Relaxed surfaces of NaSbTe2 (Fd-3m)

Miller indices refer to the conventional cell with roughly a = 12.6 Å. A slab's termination, or an adsorbate's site, needn't be the most stable one. Unless it was free, the lattice is the bulk crystal's, which may come from another functional.

A (100) slab (8 Na, 8 Sb and 16 Te atoms), relaxed in r2SCAN+rVV10:
32
Lattice="8.8789 0 0 0 8.8789 0 0 0 24.3463" pbc="T T F"
Te 6.659 2.074 7.352
Te 6.659 6.804 7.352
Te 2.22 2.229 7.536
Na 4.497 4.439 7.474
Na 8.822 4.439 7.474
Te 2.22 6.65 7.536
Sb 4.544 0 7.643
Sb 8.774 0 7.643
Sb 2.22 2.349 10.421
Sb 2.22 6.53 10.421
Te 0.033 0 10.481
Te 4.407 0 10.481
Na 6.659 2.243 10.454
Na 6.659 6.636 10.454
Te 0.086 4.439 10.624
Te 4.353 4.439 10.624
Te 2.22 2.306 13.722
Te 2.22 6.573 13.722
Na 0.023 0 13.892
Na 4.416 0 13.892
Te 6.659 2.253 13.865
Sb 0.13 4.439 13.925
Sb 4.31 4.439 13.925
Te 6.659 6.626 13.865
Sb 6.659 2.115 16.703
Sb 6.659 6.764 16.703
Te 0.009 4.439 16.811
Te 4.43 4.439 16.811
Na 2.22 2.163 16.872
Na 2.22 6.716 16.872
Te 4.585 0 16.994
Te 8.734 0 16.994

A (210) slab (16 Na, 16 Sb and 32 Te atoms), relaxed in r2SCAN+rVV10:
64
Lattice="12.5566 0 0 -6.2783 14.0387 0 0 0 24.7931" pbc="T T F"
Te 6.128 11.128 7.276
Te 3.243 4.164 7.55
Na 0.055 4.287 7.537
Te 9.505 4.272 7.528
Te -0.316 11.139 7.606
Na -3.399 11.264 7.73
Sb 3.418 11.362 7.726
Sb 6.193 4.168 7.763
Te 6.409 6.844 8.548
Na 6.29 13.855 8.8
Te 3.142 13.965 8.764
Te 3.184 0.125 8.854
Na 3.224 6.973 8.867
Sb -0.238 13.7 8.921
Sb 9.448 6.668 8.95
Te 0.013 7.089 8.98
Sb 3.131 2.825 10.149
Na 6.25 9.865 10.118
Te 6.281 2.828 10.244
Na 9.498 2.806 10.218
Sb -0.211 9.785 10.209
Te 3.097 9.931 10.18
Te 0.147 2.81 10.3
Te -3.143 9.782 10.523
Na 6.269 5.694 11.517
Sb 0.215 5.646 11.643
Na -3.131 12.691 11.628
Te 0.052 12.69 11.571
Sb 3.25 12.691 11.642
Te 3.095 5.601 11.704
Te 9.436 5.688 11.656
Te 6.225 12.682 11.739
Te 9.436 1.331 13.137
Te 3.095 1.418 13.089
Te -0.053 8.376 13.054
Sb 0.215 1.373 13.151
Sb -3.028 8.367 13.152
Na 3.147 8.367 13.165
Te 6.33 8.368 13.222
Na 6.269 1.326 13.276
Te 3.135 11.276 14.27
Te 0.147 4.21 14.493
Te 6.281 4.191 14.549
Sb 3.131 4.194 14.644
Na 9.498 4.214 14.575
Te -3.182 11.127 14.613
Sb 6.067 11.273 14.585
Na -0.028 11.194 14.675
Sb 9.448 0.352 15.843
Te 6.291 13.969 15.813
Na 3.224 0.047 15.926
Te 3.184 6.895 15.939
Sb 6.04 7.358 15.872
Te -3.137 7.093 16.029
Na 0.012 7.203 15.993
Te 6.409 0.175 16.245
Sb 6.193 2.851 17.03
Sb -2.86 9.696 17.068
Na 2.88 9.794 17.063
Te 3.243 2.855 17.243
Te 5.962 9.919 17.187
Na 0.055 2.732 17.256
Te 9.505 2.748 17.265
Te -0.15 9.93 17.517

A (110) slab (12 Na, 12 Sb and 24 Te atoms), relaxed in r2SCAN+rVV10:
48
Lattice="8.8789 0 0 0 12.5566 0 0 0 28.2922" pbc="T T F"
Te 2.22 6.398 7.313
Te 2.22 0.251 7.562
Na 2.22 3.339 7.657
Sb 2.22 9.112 7.84
Na 0.136 6.24 9.601
Na 4.303 6.24 9.601
Sb 0.213 0.221 9.678
Sb 4.226 0.221 9.678
Te 4.566 3.063 9.722
Te 8.752 3.063 9.722
Te 0.098 9.382 9.705
Te 4.342 9.382 9.705
Te 6.659 0.054 11.831
Na 2.22 3.15 11.845
Te 2.22 12.533 11.754
Sb 6.659 3.033 11.872
Te 6.659 6.202 11.943
Sb 2.22 9.222 11.949
Te 2.22 6.316 12.031
Na 6.659 9.391 11.984
Te 4.467 3.205 14.146
Te 8.851 3.205 14.146
Sb 4.526 6.156 14.146
Sb 8.792 6.156 14.146
Te 0.103 9.408 14.146
Te 4.337 9.408 14.146
Na 4.6 12.55 14.146
Na 8.718 12.55 14.146
Te 6.659 6.202 16.349
Te 2.22 6.316 16.261
Sb 2.22 9.222 16.343
Na 6.659 9.391 16.308
Sb 6.659 3.033 16.42
Na 2.22 3.15 16.447
Te 6.659 0.054 16.461
Te 2.22 12.533 16.539
Sb 0.213 0.221 18.614
Sb 4.226 0.221 18.614
Te 4.566 3.063 18.571
Te 8.752 3.063 18.571
Te 0.098 9.382 18.588
Te 4.342 9.382 18.588
Na 0.136 6.24 18.691
Na 4.303 6.24 18.691
Sb 2.22 9.112 20.452
Na 2.22 3.339 20.635
Te 2.22 0.251 20.73
Te 2.22 6.398 20.98

A (311) slab (12 Na, 12 Sb and 24 Te atoms), relaxed in r2SCAN+rVV10 with the first 20 atoms held:
48
Lattice="8.8789 0 0 -4.4394 14.724 0 0 0 28.0709" pbc="T T F"
Te -0.077 2.7 12.093
Te 4.516 2.7 12.093
Te 2.22 10.132 12.126
Te -2.22 10.085 12.224
Na 2.22 4.685 13.089
Sb 6.659 4.685 13.089
Sb 0 12.047 13.089
Sb 4.439 12.047 13.089
Te 2.22 14.008 13.953
Te -0.077 6.67 14.085
Te 4.516 6.67 14.085
Te -2.22 13.962 14.052
Na 0 1.339 14.982
Na 4.439 1.339 14.982
Sb -2.22 8.701 14.982
Na 2.22 8.701 14.982
Te 6.659 3.439 15.912
Te -0.077 10.732 15.879
Te 4.516 10.732 15.879
Te 2.22 3.393 16.01
Na 0.11 0.204 7.735
Te 2.217 2.259 8.347
Te 6.651 1.914 8.432
Sb 0.015 3.735 9.421
Sb 4.322 4.126 9.624
Na -2.176 11.54 9.569
Te 2.21 5.944 10.208
Te 4.372 13.31 10.299
Te 0.022 13.37 10.417
Te 6.582 6.044 10.478
Sb 6.652 0.456 10.966
Na 2.196 0.655 10.993
Na 4.301 8.028 11.216
Na 0.091 8.021 11.259
Sb -2.268 12.79 16.645
Sb 4.541 5.315 16.775
Na 2.232 12.805 16.756
Sb -0.148 5.493 16.892
Te 6.601 7.348 17.73
Te 0.135 0.002 17.811
Te 2.212 7.287 17.917
Te -0.135 14.721 17.861
Sb 2.246 1.926 18.469
Na -0.061 9.283 18.544
Na 6.668 1.85 18.637
Te 4.425 4.033 19.62
Te -0.016 4.096 19.651
Sb 2.228 5.631 20.235
